Relaxed structures from a DFT study of chain-C6 adsorbed on Rh(211)

They can include metastable forms and reference structures, such as a clean host or a free molecule. Learned potentials proposed many of the starting structures, and made any amorphous part.

A slab (C6Rh72), relaxed in rev-vdW-DF2 with the first 36 atoms held:
78
Lattice="10.4379 0 0 -2.0876 10.227 0 0 0 22.5" pbc="T T F"
Rh 9.394 0.852 6
Rh 7.307 2.557 6
Rh 5.219 4.261 6
Rh 3.131 5.966 6
Rh 1.044 7.67 6
Rh -1.044 9.375 6
Rh 3.479 0 6.778
Rh 1.392 1.704 6.778
Rh -0.696 3.409 6.778
Rh 7.654 5.114 6.778
Rh 5.567 6.818 6.778
Rh 3.479 8.523 6.778
Rh 5.915 0.852 7.556
Rh 3.827 2.557 7.556
Rh 1.74 4.261 7.556
Rh -0.348 5.966 7.556
Rh 8.002 7.67 7.556
Rh 5.915 9.375 7.556
Rh 0 0 8.334
Rh 8.35 1.704 8.334
Rh 6.263 3.409 8.334
Rh 4.175 5.114 8.334
Rh 2.088 6.818 8.334
Rh 0 8.523 8.334
Rh 2.436 0.852 9.112
Rh 0.348 2.557 9.112
Rh 8.698 4.261 9.112
Rh 6.611 5.966 9.112
Rh 4.523 7.67 9.112
Rh 2.436 9.375 9.112
Rh 6.959 0 9.89
Rh 4.871 1.704 9.89
Rh 2.783 3.409 9.89
Rh 0.696 5.114 9.89
Rh -1.392 6.818 9.89
Rh 6.959 8.523 9.89
Rh 9.391 0.846 10.642
Rh 7.306 2.555 10.637
Rh 5.217 4.262 10.631
Rh 3.126 5.951 10.624
Rh 1.032 7.656 10.637
Rh -1.059 9.359 10.652
Rh 1.373 1.68 11.415
Rh 9.722 3.383 11.405
Rh 7.631 5.087 11.402
Rh 5.539 6.796 11.425
Rh 3.475 8.514 11.395
Rh 1.381 10.22 11.411
Rh 5.914 0.848 12.172
Rh 3.839 2.552 12.176
Rh 1.73 4.236 12.153
Rh -0.379 5.936 12.176
Rh 7.971 7.656 12.188
Rh 5.922 9.375 12.187
Rh 8.344 1.679 13.023
Rh 6.247 3.401 13.025
Rh 2.096 6.82 12.954
Rh 0.006 8.511 12.996
Rh 10.395 0.022 13.148
Rh 4.181 5.097 13.055
Rh 0.307 2.601 13.721
Rh 8.654 4.205 13.686
Rh 6.624 5.926 13.709
Rh 2.415 0.911 13.826
Rh 4.547 7.633 13.836
Rh 2.46 9.418 13.815
Rh 4.841 1.687 14.422
Rh 4.866 10.206 14.427
Rh 2.77 3.418 14.474
Rh 0.687 5.078 14.474
Rh 8.974 6.722 14.524
Rh 6.877 8.439 14.46
C -0.824 9.729 14.558
C 2.767 5.441 14.66
C 2.987 6.834 14.89
C 1.918 7.808 14.91
C 0.499 7.589 15.079
C -0.59 8.453 15.094

A slab (C6Rh72), relaxed in rev-vdW-DF2 with the first 36 atoms held:
78
Lattice="10.4379 0 0 -2.0876 10.227 0 0 0 22.5" pbc="T T F"
Rh 9.394 0.852 6
Rh 7.307 2.557 6
Rh 5.219 4.261 6
Rh 3.131 5.966 6
Rh 1.044 7.67 6
Rh -1.044 9.375 6
Rh 3.479 0 6.778
Rh 1.392 1.704 6.778
Rh -0.696 3.409 6.778
Rh 7.654 5.114 6.778
Rh 5.567 6.818 6.778
Rh 3.479 8.523 6.778
Rh 5.915 0.852 7.556
Rh 3.827 2.557 7.556
Rh 1.74 4.261 7.556
Rh -0.348 5.966 7.556
Rh 8.002 7.67 7.556
Rh 5.915 9.375 7.556
Rh 0 0 8.334
Rh 8.35 1.704 8.334
Rh 6.263 3.409 8.334
Rh 4.175 5.114 8.334
Rh 2.088 6.818 8.334
Rh 0 8.523 8.334
Rh 2.436 0.852 9.112
Rh 0.348 2.557 9.112
Rh 8.698 4.261 9.112
Rh 6.611 5.966 9.112
Rh 4.523 7.67 9.112
Rh 2.436 9.375 9.112
Rh 6.959 0 9.89
Rh 4.871 1.704 9.89
Rh 2.783 3.409 9.89
Rh 0.696 5.114 9.89
Rh -1.392 6.818 9.89
Rh 6.959 8.523 9.89
Rh 9.379 0.845 10.627
Rh 7.303 2.545 10.647
Rh 5.228 4.263 10.634
Rh 3.13 5.952 10.63
Rh 1.039 7.647 10.629
Rh -1.05 9.363 10.63
Rh 1.384 1.706 11.397
Rh 9.722 3.382 11.441
Rh 7.637 5.088 11.411
Rh 5.544 6.798 11.409
Rh 3.446 8.496 11.438
Rh 1.388 10.215 11.412
Rh 5.877 9.368 12.148
Rh 5.893 0.843 12.2
Rh 3.843 2.574 12.167
Rh 1.738 4.243 12.187
Rh -0.367 5.945 12.178
Rh 7.98 7.648 12.172
Rh 8.342 10.208 12.943
Rh 6.272 3.398 13.032
Rh 4.192 5.112 13.021
Rh 0.001 8.54 12.953
Rh 8.344 1.702 13.084
Rh 2.144 6.798 13.078
Rh 8.681 4.28 13.726
Rh 6.613 5.929 13.709
Rh 4.535 7.654 13.723
Rh 2.471 0.933 13.785
Rh 0.307 2.541 13.851
Rh 2.389 9.356 13.901
Rh 4.846 1.695 14.427
Rh 2.77 3.42 14.431
Rh 6.867 8.496 14.447
Rh 0.68 5.086 14.497
Rh 8.996 6.936 14.52
Rh 4.855 10.211 14.48
C 8.973 0.352 14.655
C 0.996 6.994 14.694
C -0.117 0.776 14.898
C 0.796 8.373 14.927
C -1.003 10.211 14.881
C -0.595 8.824 15.008

A slab (C6Rh72), relaxed in rev-vdW-DF2 with the first 36 atoms held:
78
Lattice="10.4379 0 0 -2.0876 10.227 0 0 0 22.5" pbc="T T F"
Rh 9.394 0.852 6
Rh 7.307 2.557 6
Rh 5.219 4.261 6
Rh 3.131 5.966 6
Rh 1.044 7.67 6
Rh -1.044 9.375 6
Rh 3.479 0 6.778
Rh 1.392 1.704 6.778
Rh -0.696 3.409 6.778
Rh 7.654 5.114 6.778
Rh 5.567 6.818 6.778
Rh 3.479 8.523 6.778
Rh 5.915 0.852 7.556
Rh 3.827 2.557 7.556
Rh 1.74 4.261 7.556
Rh -0.348 5.966 7.556
Rh 8.002 7.67 7.556
Rh 5.915 9.375 7.556
Rh 0 0 8.334
Rh 8.35 1.704 8.334
Rh 6.263 3.409 8.334
Rh 4.175 5.114 8.334
Rh 2.088 6.818 8.334
Rh 0 8.523 8.334
Rh 2.436 0.852 9.112
Rh 0.348 2.557 9.112
Rh 8.698 4.261 9.112
Rh 6.611 5.966 9.112
Rh 4.523 7.67 9.112
Rh 2.436 9.375 9.112
Rh 6.959 0 9.89
Rh 4.871 1.704 9.89
Rh 2.783 3.409 9.89
Rh 0.696 5.114 9.89
Rh -1.392 6.818 9.89
Rh 6.959 8.523 9.89
Rh 9.369 0.842 10.629
Rh 7.303 2.561 10.64
Rh 5.213 4.253 10.649
Rh 3.124 5.941 10.632
Rh 1.031 7.659 10.637
Rh -1.063 9.366 10.626
Rh 1.377 1.672 11.429
Rh 9.73 3.38 11.412
Rh 7.639 5.088 11.414
Rh 5.551 6.787 11.422
Rh 3.47 8.508 11.403
Rh 1.382 10.214 11.427
Rh 5.908 0.855 12.181
Rh 3.827 2.534 12.195
Rh 1.745 4.23 12.157
Rh -0.369 5.943 12.168
Rh 7.991 7.655 12.178
Rh 5.906 9.381 12.171
Rh 10.409 0.063 13.037
Rh 8.345 1.734 13.015
Rh 6.248 3.41 13.031
Rh 2.091 6.824 12.959
Rh 0.016 8.523 12.958
Rh 4.199 5.143 13.122
Rh 0.348 2.558 13.727
Rh 8.685 4.268 13.72
Rh 6.635 5.965 13.724
Rh 4.6 7.693 13.711
Rh 2.433 0.808 13.878
Rh 2.52 9.326 13.863
Rh 4.861 1.647 14.426
Rh 4.89 10.222 14.423
Rh 2.799 3.373 14.488
Rh 0.63 5.026 14.459
Rh -1.316 6.798 14.506
Rh 6.957 8.536 14.496
C 2.92 5.383 14.685
C -1.769 9.359 14.736
C 1.666 7.763 14.946
C -0.375 9.37 14.924
C 0.252 8.071 15.024
C 2.067 6.397 15.065

A slab (C6Rh72), relaxed in rev-vdW-DF2 with the first 36 atoms held:
78
Lattice="10.4379 0 0 -2.0876 10.227 0 0 0 22.5" pbc="T T F"
Rh 9.394 0.852 6
Rh 7.307 2.557 6
Rh 5.219 4.261 6
Rh 3.131 5.966 6
Rh 1.044 7.67 6
Rh -1.044 9.375 6
Rh 3.479 0 6.778
Rh 1.392 1.704 6.778
Rh -0.696 3.409 6.778
Rh 7.654 5.114 6.778
Rh 5.567 6.818 6.778
Rh 3.479 8.523 6.778
Rh 5.915 0.852 7.556
Rh 3.827 2.557 7.556
Rh 1.74 4.261 7.556
Rh -0.348 5.966 7.556
Rh 8.002 7.67 7.556
Rh 5.915 9.375 7.556
Rh 0 0 8.334
Rh 8.35 1.704 8.334
Rh 6.263 3.409 8.334
Rh 4.175 5.114 8.334
Rh 2.088 6.818 8.334
Rh 0 8.523 8.334
Rh 2.436 0.852 9.112
Rh 0.348 2.557 9.112
Rh 8.698 4.261 9.112
Rh 6.611 5.966 9.112
Rh 4.523 7.67 9.112
Rh 2.436 9.375 9.112
Rh 6.959 0 9.89
Rh 4.871 1.704 9.89
Rh 2.783 3.409 9.89
Rh 0.696 5.114 9.89
Rh -1.392 6.818 9.89
Rh 6.959 8.523 9.89
Rh 9.388 0.842 10.629
Rh 7.297 2.539 10.644
Rh 5.215 4.258 10.641
Rh 3.127 5.96 10.644
Rh 1.035 7.647 10.642
Rh -1.053 9.361 10.656
Rh 1.386 1.697 11.417
Rh 9.725 3.382 11.422
Rh 7.636 5.082 11.403
Rh 5.545 6.79 11.402
Rh 3.454 8.493 11.416
Rh 1.381 10.21 11.398
Rh 5.897 9.369 12.147
Rh 5.914 0.86 12.173
Rh 3.817 2.55 12.19
Rh 1.739 4.25 12.185
Rh -0.354 5.947 12.161
Rh 7.963 7.639 12.176
Rh 8.344 1.719 13.042
Rh 6.264 3.414 13.017
Rh 4.157 5.114 13.021
Rh 0.001 8.524 12.991
Rh 8.348 10.209 12.992
Rh 2.118 6.86 13.148
Rh 8.678 4.251 13.718
Rh 6.575 5.922 13.692
Rh 4.534 7.657 13.714
Rh 2.529 9.415 13.717
Rh 0.298 2.582 13.829
Rh 2.547 0.875 13.91
Rh 4.925 1.724 14.431
Rh 2.78 3.429 14.433
Rh 6.973 0.009 14.469
Rh 0.698 5.085 14.486
Rh 8.932 6.748 14.472
Rh 6.888 8.495 14.453
C 8.927 0.371 14.691
C 0.818 7.051 14.701
C 10.209 0.936 14.932
C 0.977 0.213 14.979
C -0.191 9.437 15.036
C -0.045 8.049 15.132

A slab (C6Rh72), relaxed in rev-vdW-DF2 with the first 36 atoms held:
78
Lattice="10.4379 0 0 -2.0876 10.227 0 0 0 22.5" pbc="T T F"
Rh 9.394 0.852 6
Rh 7.307 2.557 6
Rh 5.219 4.261 6
Rh 3.131 5.966 6
Rh 1.044 7.67 6
Rh -1.044 9.375 6
Rh 3.479 0 6.778
Rh 1.392 1.704 6.778
Rh -0.696 3.409 6.778
Rh 7.654 5.114 6.778
Rh 5.567 6.818 6.778
Rh 3.479 8.523 6.778
Rh 5.915 0.852 7.556
Rh 3.827 2.557 7.556
Rh 1.74 4.261 7.556
Rh -0.348 5.966 7.556
Rh 8.002 7.67 7.556
Rh 5.915 9.375 7.556
Rh 0 0 8.334
Rh 8.35 1.704 8.334
Rh 6.263 3.409 8.334
Rh 4.175 5.114 8.334
Rh 2.088 6.818 8.334
Rh 0 8.523 8.334
Rh 2.436 0.852 9.112
Rh 0.348 2.557 9.112
Rh 8.698 4.261 9.112
Rh 6.611 5.966 9.112
Rh 4.523 7.67 9.112
Rh 2.436 9.375 9.112
Rh 6.959 0 9.89
Rh 4.871 1.704 9.89
Rh 2.783 3.409 9.89
Rh 0.696 5.114 9.89
Rh -1.392 6.818 9.89
Rh 6.959 8.523 9.89
Rh 9.393 0.857 10.631
Rh 7.306 2.557 10.639
Rh 1.044 7.642 10.64
Rh -1.053 9.37 10.637
Rh 5.21 4.262 10.657
Rh 3.118 5.955 10.659
Rh 1.382 1.668 11.427
Rh 9.721 3.388 11.419
Rh 7.63 5.099 11.433
Rh 5.559 6.808 11.395
Rh 3.457 8.511 11.413
Rh 1.379 10.215 11.389
Rh 5.915 0.87 12.155
Rh 3.825 2.54 12.176
Rh 1.732 4.227 12.186
Rh -0.362 5.942 12.184
Rh 7.976 7.651 12.193
Rh 5.9 9.382 12.169
Rh -0.027 8.522 12.937
Rh 8.352 1.707 13.033
Rh 6.27 3.382 13.017
Rh 4.17 5.062 13.032
Rh 8.309 10.215 12.991
Rh 2.081 6.837 13.078
Rh 0.311 2.504 13.707
Rh 8.684 4.254 13.721
Rh 2.369 0.833 13.85
Rh 6.652 5.934 13.842
Rh 4.548 7.75 13.797
Rh 2.475 9.439 13.778
Rh 6.959 0.024 14.424
Rh 4.878 1.739 14.426
Rh 2.721 3.28 14.442
Rh 6.973 8.563 14.429
Rh 0.689 4.994 14.527
Rh -1.398 6.871 14.502
C 0.702 9.337 14.711
C 4.941 5.922 14.793
C 3.654 6.257 15.024
C 0.274 8.02 15.042
C 1.129 6.905 15.097
C 2.281 6.175 15.192
